Relaxed surfaces of BiInCs2S4 (P2/c)

Miller indices refer to the conventional cell with roughly a = 8.4 Å, b = 8.2 Å, c = 7.0 Å, beta = 106.5°. A slab's termination, or an adsorbate's site, needn't be the most stable one. Unless it was free, the lattice is the bulk crystal's, which may come from another functional.

A (010) slab (4 Bi, 8 Cs, 4 In and 16 S atoms), relaxed in r2SCAN+rVV10:
32
Lattice="6.9834 0 0 2.3674 8.0019 0 0 0 30.7892" pbc="T T F"
Cs 6.421 4.001 7.668
S 3.715 1.262 8.096
S 2.144 6.74 8.096
In 1.746 0 8.869
Bi 5.238 0 10.045
Cs 2.93 4.001 10.134
S 7.466 1.704 10.25
S 5.376 6.298 10.25
S 4.135 1.486 12.439
Cs 6.421 4.001 12.43
S 8.707 6.516 12.439
Bi 1.746 0 12.532
In 5.238 0 14.285
Cs 2.93 4.001 14.358
S 0.577 1.414 14.494
S 5.282 6.588 14.494
S 4.069 1.414 16.296
S 8.774 6.588 16.296
Cs 6.421 4.001 16.431
In 1.746 0 16.504
Bi 5.238 0 18.257
S 0.643 1.486 18.35
Cs 2.93 4.001 18.359
S 5.216 6.516 18.35
S 3.975 1.704 20.539
S 1.884 6.298 20.539
Bi 1.746 0 20.744
Cs 6.421 4.001 20.655
In 5.238 0 21.92
S 7.207 1.262 22.694
S 5.635 6.74 22.694
Cs 2.93 4.001 23.121

A (10-1) slab (4 Bi, 8 Cs, 4 In and 16 S atoms), relaxed in r2SCAN+rVV10:
32
Lattice="8.142 0 0 0 9.2379 0 0 0 26.1399" pbc="T T F"
Cs 3.058 3.664 7.909
S 4.922 6.6 8.19
Cs 7.147 3.572 8.253
S 1.112 6.509 8.417
Bi 7.059 8.25 8.666
S 1.225 0.904 8.8
S 4.917 0.938 8.956
In 3.031 8.198 8.958
S 6.98 8.2 11.252
Cs 5.023 5.399 11.361
Bi 1.059 0.906 11.549
In 5.045 0.929 11.539
S 3.154 8.23 11.498
S 7.036 2.696 11.646
Cs 1.004 5.458 11.605
S 3.064 2.712 11.927
S 5.078 0.778 14.213
S 1.106 0.794 14.494
Cs 7.138 7.269 14.535
In 3.097 2.561 14.601
Bi 7.083 2.584 14.591
S 4.988 4.498 14.642
Cs 3.119 7.329 14.779
S 1.162 4.528 14.888
S 3.225 2.551 17.184
In 5.111 4.53 17.182
S 6.917 2.586 17.34
Bi 1.083 4.478 17.474
S 7.03 6.219 17.723
S 3.22 6.128 17.95
Cs 0.995 9.155 17.887
Cs 5.084 9.063 18.23

A (121) slab (8 Bi, 16 Cs, 8 In and 32 S atoms), relaxed in r2SCAN+rVV10:
64
Lattice="12.3072 0 0 1.6955 12.1966 0 0 0 26.2165" pbc="T T F"
Cs 7.602 2.605 8.142
Cs 11.913 11.751 8.121
Cs 2.223 8.706 8.24
Cs 4.895 5.705 8.253
S 11.105 8.384 8.331
S 8.214 11.478 8.292
S 3.965 2.191 8.358
S 1.49 5.146 8.406
Bi 11.118 5.585 8.714
Bi 8.384 8.706 8.716
S 3.098 12.088 8.809
S 11.141 2.734 8.892
S 5.492 9.138 8.88
In 5.759 11.853 8.949
In 1.506 2.597 8.971
S 8.167 5.836 9.006
S 11.034 5.569 11.312
S 8.494 8.595 11.316
S 1.351 2.639 11.513
In 10.953 2.827 11.512
Cs 11.854 8.993 11.499
S 5.831 11.808 11.505
Cs 9.218 12.018 11.46
Cs 4.903 2.897 11.572
In 8.25 5.821 11.567
Cs 2.205 5.925 11.622
Bi 5.604 8.985 11.631
Bi 2.989 12.036 11.615
S 10.858 0.188 11.694
S 8.348 3.183 11.662
S 5.63 6.171 11.985
S 2.9 9.209 11.986
S 11.102 2.988 14.23
S 8.373 6.026 14.232
S 3.144 12.009 14.523
Bi 11.014 0.161 14.601
Bi 8.399 3.211 14.585
Cs 11.798 6.272 14.594
In 5.752 6.376 14.65
S 5.655 9.013 14.555
Cs 9.1 9.299 14.645
S 8.172 0.389 14.712
Cs 2.149 3.203 14.718
In 3.049 9.37 14.705
S 12.651 9.557 14.704
Cs 4.784 0.179 14.756
S 5.508 3.602 14.901
S 2.969 6.628 14.905
S 5.836 6.361 17.21
In 12.496 9.6 17.246
In 8.243 0.344 17.268
S 8.51 3.058 17.336
S 2.862 9.462 17.325
S 10.904 0.109 17.407
Bi 5.619 3.49 17.501
Bi 2.885 6.611 17.502
S 12.513 7.05 17.81
S 5.789 0.719 17.925
S 2.898 3.812 17.885
S 10.038 10.006 17.858
Cs 11.779 3.49 17.977
Cs 9.108 6.492 17.964
Cs 2.09 0.446 18.095
Cs 6.4 9.592 18.074

A (011) slab (4 Bi, 8 Cs, 4 In and 16 S atoms), relaxed in r2SCAN+rVV10:
32
Lattice="8.3448 0 0 -1.9812 10.5421 0 0 0 25.5899" pbc="T T F"
Cs 4.166 8.107 7.862
S 1.363 4.867 8.018
S 7.917 0.596 8.27
Cs 4.442 1.391 8.916
In 0.194 2.89 8.904
S 1.047 8.752 9.301
Bi -0.24 6.511 9.563
S 6.57 3.887 10.049
Cs 3.575 5.15 10.696
Bi -1.473 10.296 10.79
S 1.584 2.392 10.962
S 5.77 7.753 10.979
S 0.522 5.917 12.022
S 6.805 0.881 12.134
Cs 2.605 8.74 12.213
In -0.538 3.351 12.293
In 6.902 7.191 13.296
Cs 3.758 1.803 13.377
S -0.441 9.661 13.456
S 5.841 4.625 13.568
S 0.594 2.789 14.611
S 4.78 8.15 14.628
Bi 7.836 0.246 14.8
Cs 2.788 5.392 14.894
S -0.206 6.655 15.541
Bi 6.604 4.032 16.027
S 5.317 1.79 16.289
In 6.17 7.652 16.686
Cs 1.921 9.151 16.674
S -1.553 9.946 17.319
S 5 5.676 17.571
Cs 2.197 2.435 17.728
